Relaxed structures from a DFT study of these cases:
- HfCl4 adsorbed on a full inhibitor layer of bis(dimethylamino)dimethylsilane (bound by SiMe2(NMe2)2 + H* → SiC4H12N* + C2H7N; 1.9 per nm²) on a disordered RuO2 layer on Ru(0001), with 3.8 OH per nm² (a model of ruthenium's native oxide)
- the reaction HfCl4 → HfCl3* + Cl* at a full inhibitor layer of bis(dimethylamino)dimethylsilane (bound by SiMe2(NMe2)2 + H* → SiC4H12N* + C2H7N; 1.9 per nm²) on a disordered RuO2 layer on Ru(0001), with 3.8 OH per nm² (a model of ruthenium's native oxide)
- HfCl4 adsorbed on a full inhibitor layer of bis(dimethylamino)dimethylsilane (bound by SiMe2(NMe2)2 + H* → SiC4H12N* + C2H7N; 1.9 per nm²), less one molecule per cell, on a disordered RuO2 layer on Ru(0001), with 3.8 OH per nm² (a model of ruthenium's native oxide)
- the reaction HfCl4 → HfCl3* + Cl* at a full inhibitor layer of bis(dimethylamino)dimethylsilane (bound by SiMe2(NMe2)2 + H* → SiC4H12N* + C2H7N; 1.9 per nm²), less one molecule per cell, on a disordered RuO2 layer on Ru(0001), with 3.8 OH per nm² (a model of ruthenium's native oxide)

They can include metastable forms and reference structures, such as a clean host or a free molecule. Learned potentials proposed many of the starting structures, and made any amorphous part.

A slab (C8H28N2O35Ru91Si2, net moment 2.4 μB), relaxed in r2SCAN+rVV10 with the first 25 atoms held:
166
Lattice="13.485 0 0 -6.7425 11.6784 0 0 0 25" pbc="T T F"
Ru 1.348 0.779 6
Ru 4.045 0.779 6
Ru 6.742 0.779 6
Ru 9.439 0.779 6
Ru 12.136 0.779 6
Ru 0 3.114 6
Ru 2.697 3.114 6
Ru 5.394 3.114 6
Ru 8.091 3.114 6
Ru 10.788 3.114 6
Ru -1.349 5.45 6
Ru 1.348 5.45 6
Ru 4.045 5.45 6
Ru 6.742 5.45 6
Ru 9.439 5.45 6
Ru -2.697 7.786 6
Ru 0 7.786 6
Ru 2.697 7.786 6
Ru 5.394 7.786 6
Ru 8.091 7.786 6
Ru -4.046 10.121 6
Ru -1.349 10.121 6
Ru 1.348 10.121 6
Ru 4.045 10.121 6
Ru 6.742 10.121 6
Ru 5.385 1.557 8.028
Ru -1.35 3.902 8.05
Ru 1.335 3.897 8.023
Ru 4.029 3.903 8.04
Ru 9.43 3.886 8.013
Ru -2.683 6.222 8.037
Ru -0.029 6.241 8.035
Ru 2.728 6.242 8.048
Ru -4.042 8.547 8.039
Ru -1.349 8.572 8.045
Ru 1.359 8.57 8.04
Ru 6.745 8.557 8.021
Ru -5.378 10.922 8.032
Ru -2.705 10.894 8.04
Ru 0.011 1.542 8.085
Ru 10.797 1.542 8.053
Ru 2.667 1.563 8.072
Ru 8.095 1.551 8.064
Ru 6.743 3.887 8.052
Ru 5.409 6.213 8.078
Ru 8.077 6.236 8.061
Ru 4.076 8.591 8.07
Ru -0.003 10.891 8.056
Ru 2.709 10.87 8.082
Ru 5.392 10.921 8.061
Ru 1.343 5.531 10.013
Ru 6.682 0.757 10.105
Ru 4.035 0.888 10.117
Ru 5.421 3.077 10.098
Ru 10.711 3.064 10.052
Ru -0.041 3.203 10.09
Ru 2.583 3.175 10.128
Ru 6.77 5.365 10.146
Ru 9.437 5.427 10.06
Ru -2.693 7.746 10.089
Ru 5.436 7.713 10.149
Ru -0.018 7.8 10.097
Ru 2.783 7.803 10.107
Ru 8.164 7.78 10.129
Ru 1.25 10.041 10.143
Ru -3.998 10.073 10.102
Ru 6.821 10.261 10.051
Ru 9.456 0.834 10.153
Ru 12.18 0.842 10.203
Ru 8.107 3.05 10.152
Ru -1.321 5.428 10.202
Ru 4.097 5.463 10.161
Ru -1.3 10.129 10.16
Ru 1.32 0.833 10.278
Ru 4.249 10.075 10.278
O 2.601 10.786 11.385
O 9.465 2.357 11.606
O -0.615 4.268 11.844
O -2.745 9.894 11.792
O 1.181 6.155 11.945
O 6.54 0.688 12.042
O 3.992 1.352 11.998
O 9.49 5.102 11.991
O 2.225 3.514 12.099
O 5.678 7.448 12.06
O 8.444 7.665 12.136
O 3.008 8.035 12.095
O 12.056 1.248 12.168
Ru 6.831 8.965 12.241
O 5.107 10.042 12.221
O 1.336 1.09 12.305
Ru 4.108 3.315 12.329
O 6.818 4.864 12.296
Ru 6.562 11.444 12.344
Ru -3.901 11.535 12.346
Ru 6.678 2.602 12.449
O 4.137 5.339 12.385
Ru -0.279 7.547 12.636
Ru -3.01 8.053 12.62
Ru 1.68 9.415 12.654
Ru -2.159 5.489 12.754
Ru -0.824 10.496 12.775
O -5.391 10.298 12.905
Ru 0.922 4.667 13.153
Ru 2.632 6.466 13.248
Ru 8.222 5.894 13.268
Ru 9.127 2.91 13.54
Ru 5.755 6.058 13.503
O -1.437 8.743 13.546
O 10.942 3.732 13.561
O 5.257 2.905 13.664
O -0.528 5.91 13.76
O -3.41 6.574 13.835
O 1.275 7.879 13.817
O 0.764 10.642 13.754
O -2.464 11.222 13.876
H 7.712 0.864 13.996
Ru 11.917 2.055 14.009
O 7.551 1.824 14.137
O 10.144 1.478 14.229
O 0.239 3.135 14.346
O 7.13 7.101 14.334
O 12.762 0.199 14.368
O 4.22 7.02 14.446
O 8.368 4.35 14.461
O 2.238 5.062 14.503
H 5.307 11.256 14.578
O 5.644 4.918 15.031
H 6.423 4.338 15.092
H 4.139 6.56 15.296
H -5.062 11.228 15.433
Si -2.585 11.21 15.549
H 3.815 1.961 15.629
H -4.477 9.589 15.564
H 5.498 1.587 15.863
H 10.751 4.31 15.896
H -0.865 8.161 15.937
C -4.308 10.607 15.924
Si 0.067 3.372 15.976
C 4.49 1.263 16.127
N 11.924 2.545 16.1
H -0.875 5.682 16.108
H -2.605 8.416 16.076
H 0.662 10.012 16.187
N -1.435 10.16 16.275
H 9.862 2.869 16.409
C 10.799 3.417 16.512
H 0.844 5.624 16.475
C -1.638 8.737 16.461
H 0.048 11.632 16.53
H 1.509 1.447 16.597
C -0.104 5.1 16.608
H 12.71 0.664 16.683
H 10.937 0.792 16.711
C -0.118 10.572 16.717
C 11.873 1.316 16.919
H 2.262 3.01 16.921
C 1.322 2.455 16.966
H -4.498 10.618 17.001
H 4.359 1.363 17.207
H -1.587 8.478 17.528
H 10.922 3.703 17.561
H -0.326 5.061 17.68
H 0.002 10.387 17.794
H 11.902 1.576 17.981
H 1.023 2.393 18.016

A slab (C8Cl4H28HfN2O35Ru91Si2, net moment 0.3 μB), relaxed in r2SCAN+rVV10 with the first 25 atoms held:
171
Lattice="13.485 0 0 -6.7425 11.6784 0 0 0 27.5" pbc="T T F"
Ru 1.348 0.779 6
Ru 4.045 0.779 6
Ru 6.742 0.779 6
Ru 9.439 0.779 6
Ru 12.136 0.779 6
Ru 0 3.114 6
Ru 2.697 3.114 6
Ru 5.394 3.114 6
Ru 8.091 3.114 6
Ru 10.788 3.114 6
Ru -1.349 5.45 6
Ru 1.348 5.45 6
Ru 4.045 5.45 6
Ru 6.742 5.45 6
Ru 9.439 5.45 6
Ru -2.697 7.786 6
Ru 0 7.786 6
Ru 2.697 7.786 6
Ru 5.394 7.786 6
Ru 8.091 7.786 6
Ru -4.046 10.121 6
Ru -1.349 10.121 6
Ru 1.348 10.121 6
Ru 4.045 10.121 6
Ru 6.742 10.121 6
Ru 5.388 1.557 8.023
Ru -1.352 3.901 8.047
Ru 1.336 3.898 8.02
Ru 4.03 3.901 8.037
Ru 6.744 3.891 8.046
Ru 9.431 3.884 8.008
Ru -2.681 6.227 8.033
Ru -0.027 6.241 8.033
Ru 2.73 6.242 8.047
Ru -1.351 8.57 8.045
Ru 1.36 8.569 8.04
Ru 6.747 8.556 8.034
Ru -5.379 10.917 8.035
Ru -2.707 10.89 8.038
Ru 0.012 1.543 8.081
Ru 10.794 1.543 8.051
Ru 2.668 1.563 8.066
Ru 8.096 1.551 8.064
Ru 5.409 6.217 8.087
Ru 8.073 6.246 8.064
Ru -4.048 8.543 8.053
Ru 4.081 8.588 8.07
Ru -0.004 10.89 8.056
Ru 2.706 10.873 8.081
Ru 5.397 10.916 8.058
Ru 9.441 5.439 10.04
Ru 1.345 5.533 10.011
Ru 6.687 0.751 10.102
Ru 4.041 0.885 10.106
Ru 8.098 3.047 10.149
Ru 5.438 3.076 10.086
Ru 10.706 3.067 10.054
Ru -0.043 3.204 10.084
Ru 2.576 3.167 10.123
Ru 6.77 5.366 10.145
Ru -2.694 7.742 10.102
Ru -0.016 7.798 10.096
Ru 2.788 7.801 10.109
Ru 1.251 10.039 10.141
Ru -3.992 10.064 10.109
Ru 6.824 10.247 10.057
Ru 9.454 0.84 10.159
Ru 12.182 0.853 10.196
Ru -1.319 5.427 10.194
Ru 4.095 5.463 10.165
Ru 5.453 7.715 10.176
Ru 8.149 7.793 10.175
Ru -1.299 10.126 10.16
Ru 1.322 0.838 10.274
Ru 4.251 10.083 10.265
O 2.597 10.787 11.378
O 9.442 2.382 11.619
O -0.626 4.267 11.84
O -2.773 9.885 11.798
O 9.521 5.128 11.934
O 1.181 6.163 11.937
O 6.563 0.654 12.039
O 4.014 1.351 11.982
O 12.07 1.302 12.135
O 2.227 3.523 12.093
O 5.684 7.435 12.127
O 3.028 8.022 12.095
O 8.351 7.646 12.248
O 5.069 10.121 12.158
O 1.349 1.134 12.279
Ru 4.108 3.315 12.276
O 6.836 4.829 12.285
Ru -3.895 11.546 12.32
Ru 6.578 11.496 12.304
Ru 6.722 2.568 12.448
O 4.146 5.334 12.364
Ru 6.759 8.994 12.36
Ru -0.28 7.564 12.641
Ru -3.059 8.043 12.629
Ru 1.701 9.403 12.647
Ru -2.157 5.477 12.745
Ru -0.822 10.474 12.777
O -5.369 10.372 12.855
Ru 0.914 4.674 13.146
Ru 2.639 6.45 13.247
Ru 8.251 5.814 13.274
Ru 5.757 6.005 13.486
O -1.475 8.719 13.539
O 5.246 2.843 13.63
Ru 9.111 2.897 13.597
O 10.909 3.752 13.602
O -0.53 5.918 13.749
O 0.771 10.613 13.745
O -3.416 6.538 13.823
O 1.29 7.866 13.81
O -2.432 11.235 13.855
H 7.719 0.837 14.028
Ru 11.93 2.085 14.025
O 10.173 1.465 14.204
O 7.545 1.797 14.155
O 12.945 0.393 14.301
O 0.203 3.184 14.357
O 4.224 6.938 14.417
O 2.224 5.047 14.495
O 8.367 4.348 14.613
O 7.217 6.713 14.679
Cl 6.138 9.252 14.683
H 5.811 11.259 14.7
H 5.487 3.858 14.835
O 5.683 4.779 15.103
H 4.16 6.653 15.344
H -4.99 11.079 15.515
Si -2.531 11.238 15.537
H 3.711 1.955 15.556
H -4.302 9.477 15.591
H 5.415 1.689 15.883
H -0.537 8.34 15.932
Si 0.045 3.42 16
H 10.668 4.14 16.008
C -4.178 10.498 15.962
C 4.413 1.314 16.094
N 11.973 2.465 16.119
H -1.111 5.634 16.133
H -2.295 8.466 16.109
N -1.252 10.298 16.218
H 0.847 10.329 16.202
Hf 7.307 5.363 16.305
H 0.631 5.75 16.396
H 6.831 0.231 16.457
H 9.905 2.619 16.516
C -1.345 8.87 16.452
H 1.605 1.595 16.612
C 10.8 3.236 16.592
C -0.255 5.142 16.592
H 11.148 0.6 16.651
H 12.927 0.639 16.659
C 0.007 10.847 16.68
C 12.027 1.201 16.891
H 2.277 3.201 16.919
C 1.37 2.595 16.974
H -4.329 10.471 17.044
Cl 9.358 6.342 17.063
H 4.231 1.421 17.165
Cl 7.329 3.254 17.436
H -1.25 8.654 17.525
H 10.935 3.512 17.641
Cl 5.788 6.625 17.622
H -0.413 5.115 17.674
H 0.105 10.715 17.766
H 12.012 1.432 17.96
H 1.085 2.525 18.027
